Relaxed structures: I4mm BaSrTi2O6(100) [perovskite (110)] on Fm-3m CaF2(110)

1 cell of BaSrTi2O6(100) on 2 of CaF2(110), with [010] along [001]; the film is strained by −2.7% and −3.2% in the plane and +2.2% along its normal. The learned potential PET-MAD placed the film on the substrate, for up to three pairs of terminations. DFT then relaxed up to 6 Å on each side of the interface, with the rest of the substrate held and the rest of the film rigid, and the same atoms of each slab alone.

The interface (7 Ba, 20 Ca, 40 F, 42 O, 7 Sr and 14 Ti atoms), relaxed in r2SCAN+rVV10:
130
Lattice="0 5.4269 0 -7.6747 0 0 0 0 51.84" pbc="T T F"
F -7.672 1.426 6.58
F -3.835 1.426 6.58
F -7.671 4 6.588
F -3.834 4 6.588
Ca -5.753 2.713 6.768
Ca -1.916 2.713 6.768
Ca -7.673 0 8.439
Ca -3.836 0 8.439
F -5.754 1.349 8.543
F -1.917 1.349 8.543
F -5.754 4.078 8.544
F -1.916 4.078 8.544
F -7.673 1.355 10.426
F -3.836 1.355 10.426
F -7.674 4.071 10.427
F -3.836 4.071 10.427
Ca -5.755 2.713 10.462
Ca -1.918 2.713 10.462
Ca -3.837 0 12.356
Ca 0 0 12.356
F -5.756 1.357 12.356
F -1.919 1.357 12.356
F -5.756 4.07 12.356
F -1.919 4.07 12.356
F -3.837 1.357 14.275
F 0 1.357 14.275
Ca -5.756 2.713 14.275
Ca -1.919 2.713 14.275
F -3.837 4.07 14.275
F 0 4.07 14.275
Ca -3.837 0 16.193
Ca 0 0 16.193
F -5.756 1.357 16.193
F -1.919 1.357 16.193
F -5.756 4.07 16.193
F -1.919 4.07 16.193
F -3.837 1.357 18.112
F 0 1.357 18.112
Ca -5.756 2.713 18.112
Ca -1.919 2.713 18.112
F -3.837 4.07 18.112
F 0 4.07 18.112
F -1.925 1.388 19.993
F -5.767 4.066 19.983
F -1.901 4.112 20.014
Ca -3.843 5.419 20.017
F -5.758 1.338 20.112
Ca -7.67 5.424 20.056
F -3.908 4.016 21.825
Ca -1.909 2.795 21.866
F -7.571 3.94 21.903
Ca -5.73 2.601 22.027
F -0.245 1.23 22.098
F -3.661 1.334 22.052
F -1.983 4.233 23.628
F -5.808 1.102 23.715
Ca -3.915 5.356 23.818
Ca -7.545 5.058 23.933
F -5.552 3.821 23.958
F -0.223 1.036 25.651
O -3.538 0.991 25.76
O -0.129 3.777 25.803
Ba -5.719 2.396 26.447
O -5.678 5.122 26.847
Sr -1.809 2.387 27.071
Ti -7.639 4.993 27.106
Ti -3.799 5.29 27.233
O -1.89 5.064 27.291
O -3.879 3.633 28.279
O -7.523 1.187 28.411
O -3.929 0.999 28.6
O -7.476 3.879 28.573
Ti -7.569 2.401 29.841
O -1.868 2.469 29.771
Ti -3.799 2.483 29.895
Sr -5.734 5.164 29.949
Ba -1.832 5.171 29.94
O -5.688 2.498 30.008
O -7.623 1.114 31.285
O -3.744 1.155 31.33
O -3.755 3.864 31.274
O -7.66 3.823 31.368
Ba -5.692 2.46 32.734
Sr -1.852 2.452 32.738
Ti -7.607 5.134 32.74
Ti -3.766 5.134 32.74
O -5.698 5.212 32.722
O -1.861 5.256 32.727
O -7.627 3.85 34.133
O -3.771 3.852 34.135
O -7.606 1.135 34.169
O -3.793 1.135 34.169
Ti -7.603 2.421 35.589
Ti -3.769 2.421 35.589
O -5.698 2.543 35.576
O -1.861 2.498 35.571
Sr -5.689 5.165 35.588
Ba -1.854 5.173 35.583
O -7.609 1.139 36.984
O -3.789 1.137 36.982
O -7.63 3.849 37.019
O -3.768 3.849 37.018
Ba -5.692 2.46 38.433
Sr -1.852 2.452 38.437
Ti -7.607 5.134 38.438
Ti -3.766 5.134 38.438
O -5.698 5.212 38.42
O -1.861 5.256 38.425
O -7.627 3.85 39.832
O -3.771 3.852 39.834
O -7.606 1.135 39.867
O -3.793 1.135 39.868
O -5.699 2.521 41.225
Sr -5.694 5.187 41.22
Ba -1.856 5.189 41.245
Ti -3.804 2.402 41.301
Ti -7.588 2.509 41.288
O -1.86 2.485 41.321
O -7.508 1.039 42.568
O -3.87 3.927 42.563
O -3.826 1.245 42.799
O -7.585 3.716 42.815
Sr -1.852 2.476 44.014
O -1.863 5.207 44.03
Ti -7.619 0.007 44.057
Ti -3.767 4.936 44.06
O -5.692 5.192 44.298
Ba -5.701 2.478 44.386
O -3.617 3.648 45.25
O -0.093 1.29 45.253

The strained slab of I4mm BaSrTi2O6(100) [perovskite (110)] alone (7 Ba, 42 O, 7 Sr and 14 Ti atoms), relaxed in r2SCAN+rVV10:
70
Lattice="0 5.4269 0 -7.6747 0 0 0 0 33.6" pbc="T T F"
O -3.624 1.312 7.144
O -0.105 3.646 7.147
Ba -5.693 2.49 8.024
O -5.701 5.201 8.073
Ti -3.779 0.015 8.318
Ti -7.622 4.948 8.312
O -1.857 5.216 8.346
Sr -1.867 2.486 8.372
O -7.567 1.265 9.571
O -3.812 3.716 9.561
O -3.902 1.031 9.827
O -7.514 3.953 9.829
O -1.861 2.49 11.039
Ti -7.596 2.415 11.083
Ti -3.804 2.518 11.099
Ba -1.863 5.199 11.126
O -5.698 2.527 11.165
Sr -5.699 5.195 11.155
O -7.61 1.12 12.477
O -3.766 3.877 12.504
O -3.763 1.17 12.555
O -7.661 3.834 12.583
Ba -5.697 2.478 13.945
Sr -1.857 2.47 13.95
O -5.703 5.23 13.933
O -1.865 5.275 13.938
Ti -7.612 5.153 13.951
Ti -3.771 5.152 13.951
O -7.631 3.869 15.345
O -3.776 3.87 15.346
O -7.611 1.154 15.38
O -3.798 1.153 15.381
Ti -7.608 2.439 16.801
Ti -3.774 2.439 16.8
O -1.866 2.517 16.782
O -5.703 2.561 16.787
Sr -5.694 5.184 16.799
Ba -1.859 5.192 16.795
O -7.614 1.157 18.196
O -3.794 1.155 18.194
O -7.635 3.867 18.23
O -3.773 3.867 18.229
Ba -5.697 2.478 19.644
Sr -1.857 2.47 19.648
Ti -7.612 5.153 19.65
O -5.703 5.23 19.632
Ti -3.771 5.152 19.65
O -1.865 5.275 19.636
O -7.631 3.869 21.043
O -3.776 3.87 21.045
O -7.611 1.154 21.078
O -3.798 1.153 21.079
O -5.703 2.539 22.436
Sr -5.699 5.205 22.432
Ti -3.809 2.421 22.512
Ti -7.593 2.527 22.499
O -1.864 2.503 22.532
Ba -1.861 5.207 22.456
O -7.513 1.057 23.78
O -3.875 3.945 23.775
O -3.831 1.264 24.011
O -7.59 3.734 24.027
Sr -1.857 2.494 25.225
O -1.868 5.226 25.241
Ti -7.624 0.025 25.268
Ti -3.772 4.954 25.272
O -5.697 5.21 25.509
Ba -5.706 2.497 25.597
O -0.098 1.308 26.464
O -3.622 3.667 26.461
